Relaxed crystal structures

FeSO4·4H2O (P21/c), relaxed in r2SCAN+U+rVV10:
{"group": "P2_1/c", "cell": {"a": 5.855, "b": 13.439, "c": 9.88, "beta": 127.1}, "sites": [["Fe", "4e", 0.1497, 0.1019, 0.2201], ["H", "4e", 0.0377, 0.7635, 0.2133], ["H", "4e", 0.132, 0.5154, 0.1695], ["H", "4e", 0.097, 0.0879, 0.4756], ["H", "4e", 0.1346, 0.193, 0.7233], ["H", "4e", 0.3361, 0.6808, 0.0447], ["H", "4e", 0.3708, 0.0876, 0.042], ["H", "4e", 0.3587, 0.5971, 0.9408], ["H", "4e", 0.4865, 0.1833, 0.1557], ["S", "4e", 0.3767, 0.6118, 0.6768], ["O", "4e", -0.0177, 0.075, 0.3541], ["O", "4e", 0.0273, 0.2491, 0.2181], ["O", "4e", 0.2427, 0.5535, 0.7405], ["O", "4e", 0.2724, 0.5745, 0.5072], ["O", "4e", 0.3067, 0.7176, 0.6708], ["O", "4e", 0.3194, 0.1407, 0.0853], ["O", "4e", 0.3067, 0.098, 0.7054], ["O", "4e", 0.4287, 0.6182, 0.0547]]}

MnFeSiO4 (Pnma), relaxed in r2SCAN+U+rVV10:
{"group": "Pnma", "cell": {"a": 10.376, "b": 6.185, "c": 4.872}, "sites": [["Mn", "4a", 0, 0, 0], ["Fe", "4c", 0.2186, 0.25, 0.4809], ["Si", "4c", 0.3996, 0.25, 0.931], ["O", "4c", 0.0457, 0.25, 0.7066], ["O", "4c", 0.4049, 0.25, 0.2628], ["O", "8d", 0.1692, 0.5384, 0.2904]]}

MgFeCrO4 (Imma), relaxed in r2SCAN+U+rVV10:
{"group": "Imma", "cell": {"a": 5.93, "b": 5.943, "c": 8.365}, "sites": [["Mg", "4e", 0, 0.25, 0.6267], ["Fe", "4c", 0.25, 0.25, 0.25], ["Cr", "4a", 0, 0, 0], ["O", "8h", 0, 0.019, 0.238], ["O", "8i", 0.2259, 0.25, 0.0075]]}

Fe19Si12O48 (P-1), relaxed in r2SCAN+U+rVV10:
{"group": "P-1", "cell": {"a": 7.545, "b": 11.284, "c": 11.291, "alpha": 68.33, "beta": 74.95, "gamma": 81.59}, "sites": [["Fe", "1a", 0, 0, 0], ["Fe", "2i", 0.0693, 0.3261, 0.2714], ["Fe", "2i", 0.0719, 0.3277, 0.7753], ["Fe", "2i", 0.2565, 0.0105, 0.2242], ["Fe", "2i", 0.2655, 0.0053, 0.7276], ["Fe", "2i", 0.3172, 0.8363, 0.5061], ["Fe", "2i", 0.3209, 0.3419, 0.4951], ["Fe", "2i", 0.331, 0.3373, -0.0011], ["Fe", "2i", 0.3987, 0.6636, 0.2709], ["Fe", "2i", 0.4141, 0.6641, 0.781], ["Si", "2i", 0.0138, 0.7635, 0.4026], ["Si", "2i", 0.0535, 0.8034, 0.9032], ["Si", "2i", 0.2743, 0.5318, 0.0994], ["Si", "2i", 0.3246, 0.5683, 0.5978], ["Si", "2i", 0.3349, 0.096, 0.4081], ["Si", "2i", 0.387, 0.1351, 0.9035], ["O", "2i", 0.0183, 0.0441, 0.1691], ["O", "2i", 0.0312, 0.7946, 0.0536], ["O", "2i", 0.0591, 0.3008, 0.1075], ["O", "2i", 0.0587, 0.5281, 0.1814], ["O", "2i", 0.081, 0.3182, 0.4473], ["O", "2i", 0.1292, 0.6731, 0.3199], ["O", "2i", 0.1342, 0.8746, 0.3924], ["O", "2i", 0.1626, 0.1913, 0.6698], ["O", "2i", 0.1824, 0.1454, 0.3189], ["O", "2i", 0.2049, 0.6674, 0.6693], ["O", "2i", 0.2163, 0.4528, 0.6052], ["O", "2i", 0.2644, 0.815, 0.8176], ["O", "2i", 0.2566, 0.0012, 0.5565], ["O", "2i", 0.2695, 0.0323, 0.8937], ["O", "2i", 0.2983, 0.5334, 0.953], ["O", "2i", 0.3218, 0.2869, 0.827], ["O", "2i", 0.3338, 0.3804, 0.1784], ["O", "2i", 0.3662, 0.1308, 0.0523], ["O", "2i", 0.3929, 0.6346, 0.1091], ["O", "2i", 0.4001, 0.8629, 0.1796], ["O", "2i", 0.4093, 0.666, 0.4487], ["O", "2i", 0.4518, 0.2048, 0.4111], ["O", "2i", 0.4591, 0.998, 0.333], ["O", "2i", 0.4941, 0.4792, 0.3374]]}
